Relaxed structures from a DFT study of the etch step (*O)2Si(CH3)2 + HF(g) + HF(g) → (*O)SiF(CH3)2 + *OH + HF(g) (HF breaking the Si-O back bond, with a second HF as the proton's relay) on amorphous SiO2 with 4.1 Si-CH3 per nm²

They can include metastable forms, forms that only their symmetry keeps from distorting, and reference structures, such as a clean host or a free molecule. Many lattices were held, and may come from another functional. Learned potentials proposed many of the starting structures, and made any amorphous part.

A slab (6 C, 1 F, 25 H, 54 O and 29 Si atoms), relaxed in r2SCAN+rVV10 with the first 34 atoms held:
115
Lattice="12.0481 0 0 -0.1842 12.0409 0 0 0 25" pbc="T T F"
H 6.495 8.504 6
H 1.397 2.37 6.221
H 5.891 4.253 6.189
H 11.44 11.547 6.235
O 0.269 11.591 6.618
O 0.771 2.226 6.933
O 8.161 3.645 7.092
H 10.633 4.226 7.212
Si 6.606 3.958 7.436
Si 6.571 8.685 7.449
Si 0.771 0.764 7.654
O 7.192 10.182 7.744
H 2.94 4.14 7.884
Si 9.444 3.98 8.027
O 5.941 2.668 8.148
O 7.549 7.546 8.092
O 5.076 8.57 8.086
O 2.237 0.405 8.21
O 6.488 5.182 8.481
O 9.145 0.083 8.704
O 11.695 0.874 8.784
O 9.067 5.368 8.81
O 3.884 10.753 8.875
O 9.703 2.679 8.951
Si 7.654 6.183 8.968
Si 7.948 10.878 9.001
Si 3.326 0.06 9.347
Si 10.2 1.178 9.301
Si 4.285 9.267 9.312
O 8.806 9.659 9.647
O 2.968 8.441 9.835
O 6.863 11.426 10.101
O 5.329 9.28 10.562
O 2.308 11.819 10.685
Si 3.027 4.294 9.329
O 3.026 5.888 9.479
O 4.472 1.162 9.66
Si 5.367 2.51 9.661
O 4.393 3.744 9.996
O 1.816 3.571 10.134
O 7.27 6.451 10.502
Si 2.841 7.026 10.58
O 6.558 2.613 10.768
O 10.367 1.118 10.904
Si 9.157 9.454 11.229
O 1.377 6.78 11.256
O 11.738 3.319 11.539
O 4.104 7.056 11.61
O 10.636 9.981 11.551
Si 1.31 3.314 11.652
O 8.992 7.923 11.676
Si 7.1 11.508 11.717
O 9.063 3.218 11.77
Si 10.478 2.385 11.911
Si 4.992 8.395 11.931
O 8.012 0.873 12.02
Si 7.629 2.437 11.967
Si 7.667 7.03 11.955
Si 1.968 0.271 12.124
O 8.107 10.32 12.103
O 1.917 1.907 12.216
O 0.295 11.766 12.345
O 6.413 7.905 12.537
O 1.743 4.575 12.613
Si 1.18 6.112 12.728
H 8.592 5.17 12.765
Si 11.38 10.582 12.85
O 5.856 11.454 12.756
O 4.079 9.289 12.92
O 7.96 5.855 13.017
O 2.707 11.606 13.247
O 10.749 1.882 13.414
O 7.131 2.843 13.448
O 11.757 6.054 13.439
O 0.173 9.34 13.464
O 1.966 7.202 13.663
O 10.35 11.292 13.899
Si 3.376 10.312 13.965
Si 1.169 8.449 14.383
Si 5.911 11.464 14.425
Si 10.308 0.763 14.511
F 9.176 8.324 14.476
O 8.752 1.097 14.833
Si 7.397 2.019 14.85
H 6.945 9.336 14.757
H 8.207 10.556 14.769
O 2.308 9.485 14.876
O 6.183 0.948 14.972
O 4.488 10.893 14.96
Si 11.646 6.211 15.096
C 7.19 10.347 15.089
H 6.994 6.282 15.217
O 0.257 7.685 15.492
H 0.09 3.869 15.554
O 10.102 6.208 15.572
H 1.562 4.838 15.654
H 0.339 0.829 15.813
Si 9.067 7.462 15.826
C 0.496 4.824 15.898
C 11.32 0.918 16.037
H 8.262 3.915 16.107
C 7.363 6.821 16.092
C 7.434 3.211 16.238
H 7.137 10.377 16.182
H 6.507 3.788 16.273
H 6.671 7.633 16.328
H 11.154 1.876 16.536
H 11.061 0.124 16.744
H 7.363 6.134 16.945
H 0.396 4.87 16.986
H 10.634 8.941 17.012
H 7.561 2.698 17.194
C 9.65 8.521 17.225
H 8.952 9.343 17.408
H 9.725 7.937 18.148

A slab (6 C, 1 F, 25 H, 54 O and 29 Si atoms), relaxed in r2SCAN+rVV10 with the first 34 atoms held:
115
Lattice="12.0481 0 0 -0.1842 12.0409 0 0 0 25" pbc="T T F"
H 6.495 8.504 6
H 1.397 2.37 6.221
H 5.891 4.253 6.189
H 11.44 11.547 6.235
O 0.269 11.591 6.618
O 0.771 2.226 6.933
O 8.161 3.645 7.092
H 10.633 4.226 7.212
Si 6.606 3.958 7.436
Si 6.571 8.685 7.449
Si 0.771 0.764 7.654
O 7.192 10.182 7.744
H 2.94 4.14 7.884
Si 9.444 3.98 8.027
O 5.941 2.668 8.148
O 7.549 7.546 8.092
O 5.076 8.57 8.086
O 2.237 0.405 8.21
O 6.488 5.182 8.481
O 9.145 0.083 8.704
O 11.695 0.874 8.784
O 9.067 5.368 8.81
O 3.884 10.753 8.875
O 9.703 2.679 8.951
Si 7.654 6.183 8.968
Si 7.948 10.878 9.001
Si 3.326 0.06 9.347
Si 10.2 1.178 9.301
Si 4.285 9.267 9.312
O 8.806 9.659 9.647
O 2.968 8.441 9.835
O 6.863 11.426 10.101
O 5.329 9.28 10.562
O 2.308 11.819 10.685
Si 3.024 4.299 9.329
O 3.024 5.893 9.473
O 4.471 1.163 9.66
Si 5.365 2.513 9.662
O 4.389 3.746 9.994
O 1.812 3.591 10.145
O 7.282 6.482 10.497
Si 2.839 7.026 10.578
O 6.549 2.62 10.778
O 10.353 1.111 10.905
Si 9.166 9.456 11.226
O 1.377 6.788 11.255
O 11.725 3.309 11.526
O 10.651 9.981 11.52
O 4.104 7.05 11.606
Si 1.295 3.323 11.658
O 8.987 7.941 11.742
Si 7.1 11.502 11.716
O 9.053 3.212 11.784
Si 10.467 2.378 11.913
Si 4.975 8.4 11.928
O 7.995 0.871 12.025
Si 7.617 2.435 11.981
Si 7.649 7.04 11.964
Si 1.98 0.284 12.126
O 8.13 10.334 12.099
O 1.922 1.92 12.215
O 0.303 11.785 12.331
O 6.397 7.92 12.541
O 1.688 4.587 12.633
Si 1.144 6.132 12.726
H 8.59 5.214 12.834
Si 11.395 10.589 12.817
O 5.864 11.408 12.758
O 4.037 9.287 12.896
O 7.894 5.854 13.022
O 2.714 11.621 13.258
O 10.754 1.876 13.412
O 11.692 6.131 13.374
O 0.191 9.347 13.417
O 7.119 2.815 13.47
O 1.938 7.195 13.682
O 10.355 11.28 13.866
Si 3.37 10.31 13.965
Si 1.153 8.463 14.381
Si 5.945 11.388 14.428
Si 10.325 0.743 14.502
H 7.024 9.256 14.723
H 8.255 10.509 14.732
O 8.772 1.076 14.834
Si 7.401 1.968 14.856
O 2.294 9.493 14.877
O 6.214 0.872 14.979
Si 11.458 6.343 15.009
O 4.512 10.835 14.956
H 6.964 6.986 15.111
C 7.247 10.27 15.06
O 9.88 6.525 15.301
H 11.639 3.97 15.525
O 0.193 7.731 15.468
H 1.163 4.756 15.689
H 0.37 0.813 15.772
C 0.093 4.874 15.885
C 11.353 0.88 16.016
H 8.173 3.92 16.085
C 7.181 6.913 16.178
H 7.229 10.275 16.153
C 7.419 3.146 16.259
H 6.448 3.637 16.354
H 11.184 1.822 16.542
H 6.835 5.933 16.514
Si 8.977 7.115 16.537
H 11.118 0.061 16.702
H 6.599 7.671 16.71
F 9.329 8.673 16.658
H -0.049 4.94 16.967
H 7.647 2.639 17.2
H 9.374 5.245 18.103
C 9.494 6.332 18.133
H 10.541 6.554 18.362
H 8.889 6.71 18.962

A slab (6 C, 1 F, 25 H, 54 O and 29 Si atoms), relaxed in r2SCAN+rVV10 with the first 34 atoms held:
115
Lattice="12.0481 0 0 -0.1842 12.0409 0 0 0 25" pbc="T T F"
H 6.495 8.504 6
H 1.397 2.37 6.221
H 5.891 4.253 6.189
H 11.44 11.547 6.235
O 0.269 11.591 6.618
O 0.771 2.226 6.933
O 8.161 3.645 7.092
H 10.633 4.226 7.212
Si 6.606 3.958 7.436
Si 6.571 8.685 7.449
Si 0.771 0.764 7.654
O 7.192 10.182 7.744
H 2.94 4.14 7.884
Si 9.444 3.98 8.027
O 5.941 2.668 8.148
O 7.549 7.546 8.092
O 5.076 8.57 8.086
O 2.237 0.405 8.21
O 6.488 5.182 8.481
O 9.145 0.083 8.704
O 11.695 0.874 8.784
O 9.067 5.368 8.81
O 3.884 10.753 8.875
O 9.703 2.679 8.951
Si 7.654 6.183 8.968
Si 7.948 10.878 9.001
Si 3.326 0.06 9.347
Si 10.2 1.178 9.301
Si 4.285 9.267 9.312
O 8.806 9.659 9.647
O 2.968 8.441 9.835
O 6.863 11.426 10.101
O 5.329 9.28 10.562
O 2.308 11.819 10.685
Si 3.024 4.296 9.335
O 3.043 5.89 9.487
O 4.478 1.162 9.665
Si 5.378 2.512 9.684
O 4.391 3.743 9.997
O 1.812 3.592 10.156
O 7.287 6.477 10.511
Si 2.869 7.026 10.592
O 10.331 1.067 10.901
O 6.515 2.636 10.867
Si 9.184 9.421 11.219
O 1.429 6.79 11.298
O 11.717 3.26 11.533
O 10.703 9.843 11.491
O 4.148 7.06 11.61
Si 1.283 3.306 11.664
Si 7.109 11.46 11.714
O 9.054 3.159 11.767
O 8.941 7.913 11.819
Si 10.457 2.33 11.916
Si 4.921 8.473 11.931
Si 7.519 7.098 11.976
Si 1.974 0.274 12.127
O 7.917 0.848 12.082
Si 7.624 2.428 12.051
O 8.23 10.376 12.087
O 1.914 1.906 12.222
O 0.301 11.74 12.268
O 6.406 8.172 12.456
O 1.673 4.558 12.651
O 5.879 11.217 12.732
Si 1.176 6.115 12.758
O 3.884 9.314 12.827
Si 11.467 10.493 12.76
H 5.046 4.289 12.984
O 7.436 5.976 13.128
O 11.703 6.165 13.317
O 0.329 9.274 13.305
O 2.676 11.646 13.308
O 10.741 1.778 13.399
O 7.292 2.777 13.613
H 9.549 7.71 13.617
O 1.99 7.122 13.757
O 10.443 11.139 13.85
C 5.031 4.6 14.033
Si 3.325 10.308 13.979
H 4.076 5.101 14.216
Si 6.377 5.819 14.406
Si 1.201 8.422 14.386
Si 5.975 11.221 14.398
Si 10.4 0.605 14.476
O 9.712 7.432 14.53
H 5.065 3.695 14.643
F 5.541 7.184 14.634
H 8.249 10.253 14.656
Si 11.117 6.674 14.788
O 6.26 0.725 14.868
O 8.843 0.846 14.851
Si 7.496 1.766 14.911
H 6.954 9.072 14.906
O 2.284 9.486 14.926
O 4.525 10.741 14.94
C 7.259 10.105 15.082
O 0.15 7.762 15.425
H 10.404 4.435 15.455
H 0.489 0.714 15.664
C 11.483 0.796 15.947
H 8.207 5.029 15.864
C 10.967 5.244 15.931
C 7.383 5.733 15.942
H 7.814 6.729 16.08
H 11.963 4.865 16.176
H 7.318 10.258 16.165
H 11.337 1.769 16.424
C 7.466 2.581 16.554
H 11.276 0.016 16.685
H 6.583 3.198 16.715
H 8.354 3.172 16.777
H 6.781 5.489 16.819
H 10.467 5.518 16.863
H 7.43 1.756 17.274
